Relaxed surfaces of SrAg5In7 (Imm2)

Miller indices refer to the conventional cell with roughly a = 5.9 Å, b = 10.2 Å, c = 10.0 Å. A slab's termination, or an adsorbate's site, needn't be the most stable one. Unless it was free, the lattice is the bulk crystal's, which may come from another functional.

A (132) slab (25 Ag, 35 In and 5 Sr atoms), relaxed in r2SCAN+rVV10 with the first 19 atoms held:
65
Lattice="7.5559 0 0 -1.8783 15.1168 0 0 0 27.7621" pbc="T T F"
In 5.303 10.988 11.661
In 2.164 5.086 12.17
Ag 7.023 0.768 12.625
Ag 6.072 8.342 12.658
In 2.477 11.547 13.145
In 6.783 5.742 13.567
In 1.364 8.16 13.825
In 2.818 14.617 13.775
Ag 0.599 3.171 13.874
Sr 4.369 3.155 13.886
Ag -0.369 10.709 13.888
Ag 4.071 6.784 14.02
In 5.598 13.177 14.027
In 1.871 0.641 14.14
In 4.41 9.856 14.649
Ag 1.714 5.538 15.104
Ag 0.762 13.112 15.137
In 6.602 1.2 15.624
In 1.473 10.512 16.046
In 5.468 2.142 8.261
Ag 0.134 13.797 8.265
In 0.462 11.054 8.413
In 5.911 5.145 8.577
In 2.918 13.968 8.681
Sr 5.454 8.725 8.869
Ag 2.754 1.214 9.012
In 1.104 3.594 8.996
In 2.954 6.137 9.039
Ag 1.842 8.696 9.087
Ag 5.451 12.405 9.151
In -0.033 0.364 9.462
Ag 2.925 11.241 9.974
Ag 3.841 3.608 10.283
In 0.2 6.711 10.558
In 4.588 0.975 11.143
In 6.667 3.415 11.3
In 0.588 9.918 11.298
Ag 4.947 5.95 11.382
Sr 0.292 13.537 11.406
Ag 4.04 13.534 11.399
Ag 1.836 2.047 11.598
In 3.362 8.394 11.564
Ag 3.795 0.419 16.326
In 6.996 4.291 16.279
Ag 2.79 7.951 16.335
Sr -0.96 7.903 16.39
Ag -1.288 11.493 16.438
In 3.581 12.958 16.377
In 2.183 2.951 16.529
In 4.096 5.431 16.598
In -0.864 14.607 17.004
Ag 5.048 2.723 17.593
Ag 3.903 10.297 17.643
In 1.301 6.058 18.354
In 5.422 0.096 18.754
Ag 2.834 1.37 18.846
Ag 6.042 5.303 18.776
Ag 5.209 12.77 18.765
In 1.56 9.037 18.877
Sr 1.22 12.624 18.921
In 0.277 2.965 19.125
In 4.291 7.599 19.075
In -1.24 10.177 19.126
In 3.393 4.234 19.518
Ag 0.485 0.181 19.635

A (101) slab (15 Ag, 21 In and 3 Sr atoms), relaxed in r2SCAN+rVV10 with the first 13 atoms held:
39
Lattice="7.5559 0 0 1.0609 7.4811 0 0 0 29.081" pbc="T T F"
Ag 3.828 3.323 12.71
In 8.605 7.47 13.078
Ag 4.697 0.819 13.831
In 6.539 2.986 13.794
Ag 1.47 4.535 13.831
In 3.874 6.055 13.794
In 1.92 1.667 14.597
In 6.699 5.816 14.967
Sr 4.126 3.582 16.331
Ag 7.912 3.568 16.317
Ag 4.643 7.332 16.317
In 6.43 1.031 16.371
In 1.923 6.221 16.371
Ag 6.266 5.44 8.305
In 2.036 1.768 8.389
In 4.886 0.764 8.473
In 1.442 4.73 8.473
Ag 6.926 2.799 8.988
Ag 3.744 6.464 8.988
In 4.203 3.649 9.553
In 0.024 0.02 9.762
Ag 5.773 1.688 11.331
Ag 2.482 5.478 11.331
In 3.041 0.68 11.383
In 1.1 2.915 11.383
Sr 6.344 5.508 11.42
Ag 1.561 1.355 17.76
In 6.329 5.495 18.265
Ag 6.727 2.652 18.746
Ag 3.571 6.288 18.746
In 4.293 1.079 18.799
In 1.671 4.099 18.799
In 8.297 7.203 19.68
In 4.475 3.885 20.315
Ag 5.841 1.619 21.252
Sr 1.937 1.681 21.328
Ag 2.423 5.556 21.252
In 7.326 4.333 21.409
In 5.319 6.645 21.409

A (001) slab (15 Ag, 21 In and 3 Sr atoms), relaxed in r2SCAN+rVV10 with the first 13 atoms held:
39
Lattice="5.8261 0 0 0 9.9071 0 0 0 28.687" pbc="T T F"
In 2.913 4.954 12.606
In 2.913 0 13.33
Ag 1.468 2.493 13.54
Ag 4.358 2.493 13.54
Ag 1.468 7.414 13.54
Ag 4.358 7.414 13.54
Ag 0 4.954 13.815
In 0 0 14.536
In 0 2.921 15.938
In 0 6.986 15.938
Sr 2.913 4.954 16.003
In 2.913 1.516 16.081
In 2.913 8.391 16.081
In 0 0 7.885
In 0 4.954 8.264
Ag 1.399 2.42 8.664
Ag 4.427 2.42 8.664
Ag 1.399 7.487 8.664
Ag 4.427 7.487 8.664
Ag 2.913 0 8.942
In 2.913 4.954 9.413
In 2.913 2.124 11.02
In 2.913 7.784 11.02
Sr 0 0 11.163
In 0 3.487 11.168
In 0 6.42 11.168
In 0 0 17.524
In 0 4.954 18.25
Ag 1.46 2.464 18.419
Ag 4.366 2.464 18.419
Ag 1.46 7.443 18.419
Ag 4.366 7.443 18.419
Ag 2.913 0 18.876
In 2.913 4.954 19.669
Sr 0 0 20.906
In 2.913 2.15 20.975
In 2.913 7.757 20.975
In 0 3.467 21.069
In 0 6.44 21.069

A (110) slab (15 Ag, 21 In and 3 Sr atoms), relaxed in r2SCAN+rVV10 with the first 15 atoms held:
39
Lattice="7.5559 0 0 -1.1853 7.4624 0 0 0 30.2047" pbc="T T F"
In 2.813 3.966 12.461
In 0.059 0.055 12.722
Ag 2.767 1.213 13.491
Ag 0.409 2.865 13.509
In 5.638 4.576 13.491
Ag 3.582 6.606 13.473
In 0.862 5.82 14.26
In 5.478 1.691 14.521
Ag 3.636 0.11 16.004
In 0.859 1.253 16.002
Sr 3.065 3.836 16.002
Ag 6.851 3.816 16
In 5.297 6.452 16.002
In 0.567 5.883 17.483
In 5.369 1.972 17.744
In 0.952 5.745 8.076
In 0.287 2.743 8.222
Ag 2.665 1.036 8.664
Ag 5.814 4.62 8.675
Ag 3.573 6.63 8.76
In 3.138 3.774 9.006
In 6.264 7.433 9.162
Sr 5.279 1.933 10.94
Ag 1.38 1.925 10.993
In 0.034 4.508 10.973
Ag 4.751 5.661 11.067
In 1.797 6.835 11.105
Ag 2.589 1.128 18.426
Ag 5.676 4.748 18.424
Ag 0.592 3.164 18.498
In 3.36 6.479 18.586
In 7.356 0.278 19.181
In 3.285 3.592 19.768
In 6.204 3.132 20.926
Ag 1.402 1.894 20.995
Ag 4.804 5.733 20.979
Sr 0.791 5.768 21.053
In 4.138 0.886 21.205
In 6.93 0.514 22.38

A (101) slab (15 Ag, 21 In and 3 Sr atoms), relaxed in r2SCAN+rVV10 with the first 15 atoms held:
39
Lattice="7.5559 0 0 1.0609 7.4811 0 0 0 30.0587" pbc="T T F"
In 1.92 1.667 12.34
In 6.699 5.816 12.71
In 6.43 1.031 14.114
Sr 4.126 3.582 14.074
Ag 7.912 3.568 14.059
In 1.923 6.221 14.114
Ag 4.643 7.332 14.059
Ag 1.582 1.373 15.462
In 6.358 5.52 15.83
In 4.293 1.036 16.546
In 1.628 4.105 16.546
Ag 6.78 2.585 16.583
Ag 3.512 6.35 16.583
In 8.291 7.198 17.349
In 4.453 3.866 17.719
In 0.321 0.278 7.713
In 3.105 0.696 9.024
In 1.125 2.976 9.024
Sr 6.377 5.536 9.008
Ag 5.813 1.627 9.086
Ag 2.428 5.527 9.086
Ag 3.799 3.298 10.422
In 0 0 10.867
In 6.544 3.014 11.469
In 3.903 6.056 11.469
Ag 4.672 0.858 11.647
Ag 1.506 4.505 11.647
Ag 5.764 1.668 19.058
In 7.244 4.32 19.059
Ag 2.461 5.473 19.058
In 5.294 6.566 19.059
Sr 1.921 1.668 19.154
Ag 8.206 7.125 20.6
In 4.065 3.53 21.155
Ag 4.545 0.734 21.435
Ag 1.365 4.397 21.435
In 6.98 2.352 21.674
In 3.308 6.581 21.674
In 6.273 5.446 22.013

A (111) slab (25 Ag, 35 In and 5 Sr atoms), relaxed in r2SCAN+rVV10 with the first 23 atoms held:
65
Lattice="11.4112 0 0 -2.9746 11.1016 0 0 0 25.8887" pbc="T T F"
Sr -0.242 8.942 11.483
In 2.543 3.739 12.171
In 5.531 7.607 12.203
In 6.895 1.562 12.371
In 8.871 3.906 12.501
Ag 4.083 1.197 12.597
Ag 9.789 1.169 12.612
Ag 2.608 6.711 12.594
Ag 8.313 6.739 12.58
Ag 7.8 9.568 12.721
In 1.19 0.769 12.772
In 2.715 9.734 13.05
In -0.175 5.893 13.07
Sr 5.463 4.521 13.718
In -0.175 3.186 14.438
In 5.274 10.42 14.406
In -1.785 8.244 14.606
In 0.191 10.587 14.736
Ag 2.608 2.319 14.815
Ag 8.313 2.29 14.83
Ag 1.109 7.85 14.847
Ag 6.814 7.878 14.833
Ag 2.095 5.148 14.956
In 8.325 5.624 7.723
In 5.211 1.51 7.846
In 0.421 1.675 7.806
In 6.899 10.213 7.815
In 1.188 9.667 8.008
Ag 5.7 4.33 8.139
Ag -0.412 4.368 8.193
Ag 4.105 10.278 8.206
In 5.592 7.319 8.308
Ag -1.597 10.051 8.325
In 2.824 3.72 8.439
Ag -0.693 7.415 8.47
Sr 8.427 2.264 9.071
In 2.745 0.995 9.882
In 8.171 8.159 9.865
In 1.243 5.922 10.013
In 3.129 8.308 10.093
Ag 11.243 0.075 10.373
Ag 4.121 5.609 10.4
Ag 9.808 5.629 10.426
Ag 2.504 11.096 10.43
In 6.919 5.199 10.546
Ag 5.048 2.921 10.59
In 0.01 2.985 10.751
In 5.545 10.287 10.801
In 3.956 7.424 15.005
In 5.407 1.478 15.418
In 8.384 5.389 15.41
Sr 11.176 0.098 16.105
Ag 6.756 3.547 16.827
In -0.483 6.033 16.767
Ag 7.769 0.69 16.998
Ag 1.026 3.443 17.042
In 3.889 3.735 17.035
Ag 5.258 9.022 17
In 2.464 9.988 17.03
Ag -0.337 9.023 17.142
In 5.936 6.24 17.312
In 9.621 3.074 17.363
In 8.408 7.976 17.536
In 2.899 0.857 17.611
Sr 2.549 6.738 18.028

A (123) slab (25 Ag, 35 In and 5 Sr atoms), relaxed in r2SCAN+rVV10 with the first 23 atoms held:
65
Lattice="7.5559 0 0 2.0027 15.1629 0 0 0 27.2246" pbc="T T F"
In 1.12 1.1 11.685
Ag 4.697 4.354 12.11
Ag 5.719 11.954 12.094
In 8.418 7.593 12.643
Ag 3.828 1.733 12.923
In 8.123 10.788 13.07
In 1.92 4.224 13.245
Ag 3.582 6.722 13.336
Ag 4.605 14.322 13.32
Sr 8.374 14.321 13.341
In 6.539 2.703 13.513
In 5.297 9.253 13.468
In 3.392 11.743 13.793
In 6.43 5.874 14.156
Ag 1.47 1.565 14.566
Ag 2.451 9.128 14.581
In 6.172 12.367 15.115
Ag 1.582 6.507 15.394
In 3.874 0.399 15.542
In 7.23 8.997 15.717
Sr 4.126 3.932 15.812
Ag 7.912 3.933 15.792
Ag 8.892 11.496 15.808
In 7.363 13.255 7.871
In 4.905 1.139 8.008
Ag 2.88 7.55 8.316
In 5.532 8.481 8.261
In 8.271 9.903 8.259
In 4.181 14.676 8.343
Sr 5.316 4.806 8.399
In 0.302 2.144 8.542
Ag 2.494 12.15 8.508
Ag 1.428 4.695 8.632
In 5.298 11.474 8.969
Ag 7.913 7.232 9.479
Ag 8.997 14.793 9.737
In 3.099 2.682 10.069
Ag 8.087 12.179 10.588
In 2.753 5.986 10.675
Ag 5.853 1.977 10.841
In 6.181 14.603 10.752
Sr 3.056 9.584 10.854
Ag 6.782 9.584 10.86
In 7.465 4.469 11.038
In 3.3 13.116 11.043
In 5.615 7.008 11.191
In 4.254 7.409 16.045
In 3.073 14.02 16.05
In 6.729 1.368 16.205
In 4.138 10.641 16.526
Ag 7.766 13.893 16.985
Ag 6.792 6.356 17.074
In 1.94 1.929 17.76
Ag 6.93 11.227 17.809
Ag 4.748 1.153 18.247
In 1.567 5.198 18.169
Ag 5.605 8.798 18.212
Sr 1.82 8.759 18.383
In 5.056 13.927 18.379
In 6.635 3.493 18.646
In 1.929 12.297 18.753
Ag 3.834 3.694 18.933
In 4.565 6.362 18.999
In 7.448 0.177 19.07
Ag 4.483 11.256 19.186

A (010) slab (15 Ag, 21 In and 3 Sr atoms), relaxed in r2SCAN+rVV10 with the first 13 atoms held:
39
Lattice="5.8261 0 0 0 9.8118 0 0 0 28.7442" pbc="T T F"
In 2.913 4.826 12.654
In 2.913 0.063 13.17
Ag 1.445 2.461 13.598
Ag 4.381 2.461 13.598
Ag 1.468 7.367 13.63
Ag 4.358 7.367 13.63
In 0 4.969 14.058
In 0 9.732 14.574
In 2.913 1.465 16.091
In 0 2.671 16.091
Sr 2.913 4.904 16.091
Ag 0 7.092 16.091
In 2.913 8.301 16.091
In 0 9.788 7.708
In 0 4.888 8.253
Ag 1.405 7.392 8.705
Ag 4.421 7.392 8.705
In 2.913 0.014 8.846
Ag 1.393 2.379 8.783
Ag 4.433 2.379 8.783
In 2.913 4.832 9.39
Ag 2.913 2.209 11.149
In 2.913 7.569 11.118
Sr 0 0.008 11.178
In 0 3.432 11.189
In 0 6.362 11.166
In 0 9.739 17.63
In 0 4.969 18.184
Ag 1.457 2.478 18.512
Ag 4.369 2.478 18.512
Ag 1.479 7.384 18.552
Ag 4.347 7.384 18.552
In 2.913 0.046 19.175
In 2.913 4.95 19.721
Ag 2.913 2.392 20.924
In 0 3.409 21.074
In 0 6.336 21.125
Sr 0 9.794 21.082
In 2.913 7.599 21.32

A (001) slab (15 Ag, 21 In and 3 Sr atoms), relaxed in r2SCAN+rVV10 with the first 13 atoms held:
39
Lattice="5.8261 0 0 0 9.9071 0 0 0 28.7154" pbc="T T F"
In 2.913 2.032 12.606
In 2.913 7.875 12.606
Sr 0 0 12.671
In 0 3.437 12.749
In 0 6.47 12.749
In 2.913 4.954 14.18
In 2.913 0 14.904
Ag 1.468 2.493 15.113
Ag 4.358 2.493 15.113
Ag 1.468 7.414 15.113
Ag 4.358 7.414 15.113
Ag 0 4.954 15.388
In 0 0 16.11
In 0 2.653 7.51
In 0 7.254 7.51
In 2.913 1.446 7.786
Sr 2.913 4.954 7.751
In 2.913 8.462 7.786
In 0 0 9.203
In 0 4.954 9.753
Ag 1.433 2.466 10.228
Ag 4.393 2.466 10.228
Ag 1.433 7.441 10.228
Ag 4.393 7.441 10.228
Ag 2.913 0 10.539
In 2.913 4.954 11.191
Sr 2.913 4.954 17.515
In 2.913 1.541 17.583
In 0 2.942 17.551
In 0 6.965 17.551
In 2.913 8.366 17.583
In 0 0 19.39
Ag 1.502 2.565 19.945
Ag 4.324 2.565 19.945
Ag 1.502 7.342 19.945
Ag 4.324 7.342 19.945
Ag 2.913 0 19.968
In 0 4.954 20.387
In 2.913 4.954 21.026

A (112) slab (15 Ag, 21 In and 3 Sr atoms), relaxed in r2SCAN+rVV10 with the first 16 atoms held:
39
Lattice="7.5559 0 0 -3.3071 10.679 0 0 0 25.837" pbc="T T F"
In 6.539 0.873 11.118
In 1.92 2.415 11.209
In 0.862 5.832 11.403
Ag 3.582 4.825 11.876
Ag -1.837 10.201 11.878
In -1.126 3.809 12.478
In 5.297 7.256 12.59
In 0.567 8.841 12.558
In 3.392 9.603 13.482
Ag 0.356 1.542 13.619
Sr 4.126 1.537 13.639
Ag 2.451 6.877 13.644
Ag 1.582 4.138 13.829
In 4.293 4.945 14.628
In -0.326 6.487 14.719
In -1.384 9.904 14.913
In 0.492 9.341 7.888
In 3.198 1.812 7.951
Ag 5.82 0.628 8.438
Ag 0.567 6.421 8.604
In 2.739 4.668 8.834
In -2.275 10.617 8.815
In -0.062 3.144 8.868
In 5.589 5.557 9.762
Sr 3.086 8.128 9.968
Ag -0.981 8.217 10.075
Ag 4.743 2.848 10.233
Ag 3.817 0.146 10.518
Ag 1.428 8.946 15.296
Ag -0.799 3.568 15.435
In 1.634 2.268 16.163
In 6.564 0.748 16.487
In 4.129 8.266 16.502
Ag 3.704 0.474 16.812
Ag 5.516 5.798 16.984
Ag -0.577 8.189 17.097
Sr 1.854 5.671 17.203
In 4.468 3.179 17.28
In 1.862 9.163 18.246

A (132) slab (25 Ag, 35 In and 5 Sr atoms), relaxed in r2SCAN+rVV10 with the first 20 atoms held:
65
Lattice="7.5559 0 0 -1.8783 15.1168 0 0 0 27.3091" pbc="T T F"
In 6.412 1.123 11.683
Ag 1.838 11.922 12.138
Ag 2.765 4.379 12.172
In -0.83 7.584 12.658
In 3.476 1.779 13.081
In 5.612 4.197 13.338
In -0.489 10.654 13.289
Ag 3.879 6.746 13.402
Sr -0.816 14.309 13.4
Ag 2.97 14.325 13.387
Ag 0.764 2.821 13.533
In 2.291 9.214 13.54
In 4.242 11.795 13.653
In 1.103 5.893 14.162
Ag 5.963 1.575 14.617
Ag 5.011 9.149 14.651
In 1.416 12.354 15.137
In 5.722 6.549 15.56
In 3.635 0.307 15.768
In 0.303 8.967 15.817
In 0.237 13.209 7.791
In 4.697 7.295 8.034
In 2.586 1.122 8.083
In -0.517 9.993 8.244
Sr 2.183 4.787 8.373
In 3.471 14.644 8.476
In 7.192 2.187 8.56
Ag 6.059 4.776 8.588
Ag 5.07 12.164 8.573
Ag 2.199 8.514 8.693
In 2.326 11.435 8.968
Ag -0.403 7.321 9.494
Ag -1.38 14.759 9.765
In 4.438 2.724 10.035
In -0.598 12.14 10.674
In 4.846 5.929 10.831
In 1.479 14.555 10.797
Ag 1.651 1.969 10.896
Ag 0.757 9.564 10.94
Sr 4.531 9.572 10.883
In 0.056 4.408 11.053
In 1.973 6.98 11.128
Ag 4.203 13.181 11.102
Ag -1.381 11.548 15.832
Sr 3.272 3.95 15.865
Ag 7.031 3.981 15.882
Ag 3.005 7.514 15.983
In 4.516 14.072 16.021
In 0.78 1.454 16.12
In 3.38 10.649 16.514
Ag 0.634 6.331 17.13
Ag -0.198 13.871 17.075
In 5.55 2.004 17.818
Ag 1.836 8.843 18.245
Ag 2.664 1.165 18.345
In 0.256 11.28 18.252
Ag 5.187 12.46 18.342
Sr 5.515 8.732 18.415
In 5.932 5.2 18.478
In 0.829 3.499 18.643
In 2.634 14.052 18.63
In 2.996 6.372 18.735
Ag 3.6 3.688 18.985
In 0.014 0.156 19.069
Ag 2.859 11.288 19.176

A (121) slab (15 Ag, 21 In and 3 Sr atoms), relaxed in r2SCAN+rVV10 with the first 16 atoms held:
39
Lattice="7.5559 0 0 3.4314 10.6397 0 0 0 26.4718" pbc="T T F"
In 4.48 1.754 11.222
Ag 1.633 0.765 11.75
Ag 7.148 6.093 11.727
In 9.844 10.398 12.291
In 7.601 3.134 12.46
In 4.821 4.593 12.551
In 1.996 5.617 13.171
Ag 2.765 2.812 13.525
Sr 4.493 8.121 13.51
Ag 8.28 8.14 13.502
In 3.476 0.072 13.803
Ag 0.764 0.979 14.486
In 5.612 2.363 14.617
In 6.726 5.815 14.745
Ag 9.394 10.154 15.249
Ag 3.879 4.826 15.272
In 5.563 8.546 7.882
Ag 2.753 7.494 8.394
In 7.627 6.58 8.797
In 8.719 9.8 8.84
In 2.621 0.704 8.898
In 7.216 1.481 9.469
Sr 2.213 4.046 9.866
Ag 6.239 4.038 9.995
In 4.709 6.474 10.1
Ag 3.991 9.372 10.208
In 6.768 8.936 11.048
Ag 9.559 7.577 11.089
In 8.614 3.77 15.658
In 9.869 7.365 16.094
In 7.087 8.798 16.288
Ag 5.046 6.885 16.886
In 4.196 9.722 16.906
Ag 7.011 1.574 16.981
Sr 3.245 1.537 17.106
In 5.5 4.049 17.658
Ag 2.836 5.04 17.798
In 7.745 6.238 17.922
Ag 8.181 3.538 18.472

A (103) slab (20 Ag, 28 In and 4 Sr atoms), relaxed in r2SCAN+rVV10 with the first 21 atoms held:
52
Lattice="9.9071 0 0 4.9536 10.022 0 0 0 25.8495" pbc="T T F"
In 4.954 6.881 10.924
Sr 4.954 0.138 11.034
Ag 7.414 5.164 11.031
Ag 12.4 5.164 11.031
In 1.516 0.099 11.102
In 8.391 0.099 11.102
In 9.907 3.396 11.181
In 9.907 6.526 11.556
In 2.921 2.71 12.404
In 6.986 2.71 12.404
Ag 7.414 7.684 12.446
Ag 12.4 7.684 12.446
Ag 4.954 8.829 13.404
In 9.907 1.939 13.776
Ag 2.461 0.222 13.883
Ag 7.446 0.222 13.883
Sr 4.954 5.218 13.886
In 8.391 5.18 13.954
In 11.424 5.18 13.954
In 9.907 8.476 14.033
In 4.954 1.585 14.408
In 4.954 1.97 8.194
In 3.52 5.043 8.194
In 6.387 5.043 8.194
Sr 9.907 5.127 8.229
Ag 9.907 8.895 8.166
Ag 2.537 0.226 8.403
Ag 7.37 0.226 8.403
In 9.907 1.643 8.422
In 4.954 8.61 8.369
In 7.705 7.585 9.341
In 12.109 7.585 9.341
Ag 2.427 2.742 9.511
Ag 7.48 2.742 9.511
Ag 4.954 3.757 10.66
In 6.893 7.757 15.193
In 12.922 7.757 15.193
Ag 2.476 2.752 15.274
Ag 7.431 2.752 15.274
Ag 9.907 3.915 16.229
Ag 7.287 5.311 16.674
Ag 12.528 5.311 16.674
In 9.907 6.915 16.739
Sr 9.907 0.317 16.864
In 3.477 0.511 17.099
In 6.43 0.511 17.099
In 4.954 3.521 17.137
In 4.954 6.675 17.804
Ag 7.47 8.003 17.837
Ag 12.344 8.003 17.837
In 1.99 2.982 18.207
In 7.917 2.982 18.207

A (130) slab (20 Ag, 28 In and 4 Sr atoms), relaxed in r2SCAN+rVV10 with the first 22 atoms held:
52
Lattice="9.8118 0 0 -4.9059 10.0454 0 0 0 26.8835" pbc="T T F"
In 4.843 8.697 11.678
In 0.08 1.878 11.892
Ag 2.444 0.135 11.99
Ag 7.35 0.139 12.029
In -1.465 5.16 12.009
In 1.511 5.16 12.009
Sr 4.908 5.16 12.009
In 0.08 8.442 12.127
In 4.843 1.624 12.341
Ag 2.444 2.689 13.438
In -2.671 7.694 13.446
Ag 2.719 7.694 13.446
Ag 7.35 2.654 13.454
In -0.063 3.72 14.551
In 0.08 6.947 14.765
Sr 0.002 0.183 14.882
In 3.441 0.183 14.882
In 6.417 0.183 14.882
Ag -2.461 5.208 14.902
Ag 2.444 5.204 14.863
In 4.986 3.465 15
In 4.843 6.692 15.214
In 2.282 7.758 7.519
Ag 2.479 2.435 8.038
Ag -2.403 7.732 7.982
In 4.904 3.677 8.579
In 4.855 6.859 8.814
In 1.362 0.059 9.007
Sr 4.848 0.112 9.039
In 8.298 0.051 9.078
In -0.028 6.591 9.104
In 0.079 3.454 9.236
Ag 2.517 5.164 9.227
Ag 7.233 5.158 9.29
In 7.121 2.555 10.379
Ag 2.385 7.637 10.607
Ag 2.788 2.755 10.72
Ag -2.39 7.65 10.694
Ag 7.699 2.58 16.158
Ag 2.389 7.702 16.394
In 2.249 2.781 16.549
Ag -2.416 7.601 16.452
Ag 2.276 0.12 17.535
In -0.036 8.851 17.474
Ag 7.464 0.167 17.623
In 5.013 1.933 17.677
Sr -0.035 5.251 17.795
In 6.3 5.28 17.816
In 3.411 5.377 17.833
In 4.878 8.382 17.951
In 0.008 1.627 18.322
Ag 7.449 2.948 18.839

A (213) slab (25 Ag, 35 In and 5 Sr atoms), relaxed in r2SCAN+rVV10 with the first 24 atoms held:
65
Lattice="7.5559 0 0 3.1879 17.6385 0 0 0 25.7141" pbc="T T F"
Ag 7.965 4.96 11.244
In 8.415 7.928 11.164
Ag 5.79 13.767 11.228
Sr 9.56 13.757 11.246
In 7.544 1.932 11.355
In 2.813 3.492 11.64
Ag 7.016 16.269 11.949
In 7.357 11.238 12.034
Ag 4.697 1.351 12.314
Ag 2.522 10.157 12.297
In 5.638 4.055 12.697
In 5.369 9.042 12.685
In 9.727 16.901 12.893
In 1.92 0.755 13.289
Sr 3.065 6.584 13.371
Ag 6.851 6.594 13.353
Ag 4.658 15.426 13.369
In 4.237 12.397 13.48
In 7.062 13.958 13.765
Ag 8.077 9.096 14.074
In 0.862 4.065 14.159
Ag 3.582 2.984 14.422
Ag 8.946 11.816 14.438
In 6.43 1.869 14.809
In 2.209 7.795 7.875
Ag 4.873 6.854 8.178
In 0.256 0.791 8.306
Ag 9.518 13.036 8.251
In 4.712 13.866 8.338
In 7.577 5.894 8.38
Ag 10.129 15.714 8.457
Sr 5.269 3.364 9.035
In 7.329 15.142 8.976
Ag 1.311 3.316 9.098
In 6.445 9.138 9.078
In 9.25 10.432 9.217
Ag 6.999 12.131 9.208
In 3.007 0.878 9.777
Ag 2.771 5.79 9.921
Ag 8.835 17.518 10.089
Ag 3.697 8.548 10.319
In 4.467 11.346 10.359
In 4.39 16.299 10.568
In 5.497 6.44 10.844
In 9.956 14.51 14.81
In 3.252 9.661 14.904
Ag 3.638 17.073 15.422
Ag 5.744 8.237 15.555
In 6.123 11.435 15.601
Sr 7.363 17.024 15.614
In 5.272 5.322 15.896
In 8.108 6.697 16.022
Ag 1.774 1.831 16.337
Ag 2.542 4.678 16.522
Ag 7.894 13.581 16.577
In 5.173 14.544 16.562
In 3.384 7.396 17.23
In 3.035 12.51 17.201
In 4.418 2.554 17.281
In 7.417 3.756 17.349
Ag 4.39 10.046 17.379
Ag 6.715 0.88 17.496
Sr 8.416 9.837 17.467
In 9.809 15.51 17.789
In 4.84 17.167 18.162

A (123) slab (25 Ag, 35 In and 5 Sr atoms), relaxed in r2SCAN+rVV10 with the first 20 atoms held:
65
Lattice="7.5559 0 0 2.0027 15.1629 0 0 0 27.7421" pbc="T T F"
In 2.207 10.901 11.854
In 5.245 5.032 12.218
Ag 0.285 0.723 12.627
Ag 1.265 8.287 12.643
In 4.987 11.525 13.176
Ag 7.952 5.665 13.456
In 4.692 14.72 13.603
In 6.045 8.156 13.779
Sr 2.94 3.091 13.874
Ag 6.726 3.091 13.854
Ag 7.707 10.655 13.869
In 3.108 6.635 14.047
In 1.866 13.185 14.001
In 5.514 0.512 14.326
In 2.998 9.806 14.69
Ag 5.595 5.497 15.099
Ag 6.575 13.06 15.115
In 0.738 1.136 15.648
Ag 5.706 10.439 15.928
In 7.999 4.331 16.075
Ag 7.508 13.827 8.269
In 1.894 2.105 8.353
In 1.489 5.119 8.511
Ag 7.05 11.177 8.807
In 2.216 12.225 8.759
In 4.717 13.968 8.76
In 6.323 3.531 8.895
Sr 1.909 8.674 8.926
Ag 4.571 1.144 8.985
In 4.447 6.09 9.077
Ag 5.611 8.626 9.132
In 7.461 0.303 9.553
Ag 4.502 11.139 10.053
Ag 3.552 3.569 10.263
In 7.232 6.594 10.622
Ag 2.654 0.95 11.117
In 6.883 9.876 11.247
In 0.756 3.394 11.296
Ag 2.432 5.899 11.377
Ag 3.352 13.503 11.356
Sr 7.167 13.492 11.397
In 5.417 1.892 11.581
In 4.054 8.368 11.551
Ag 4.532 7.882 16.326
In 3.835 12.9 16.301
Ag 3.543 0.338 16.387
Sr 8.271 7.83 16.37
In 8.414 11.323 16.547
In 5.199 2.835 16.613
In 3.316 5.323 16.743
In 8.294 14.555 17.058
Ag 2.304 2.665 17.545
Ag 3.402 10.25 17.643
Ag 3.521 15.1 18.314
In 6.074 6.017 18.411
Ag 1.265 5.209 18.724
In 5.801 9.06 18.69
Ag 2.124 12.673 18.764
In 7.18 2.756 18.931
Sr 6.018 12.639 18.928
In 3.065 7.518 19.109
In 4.051 1.085 19.309
In 8.632 10.081 19.389
In 3.991 4.17 19.571
Ag 6.624 0.052 19.7
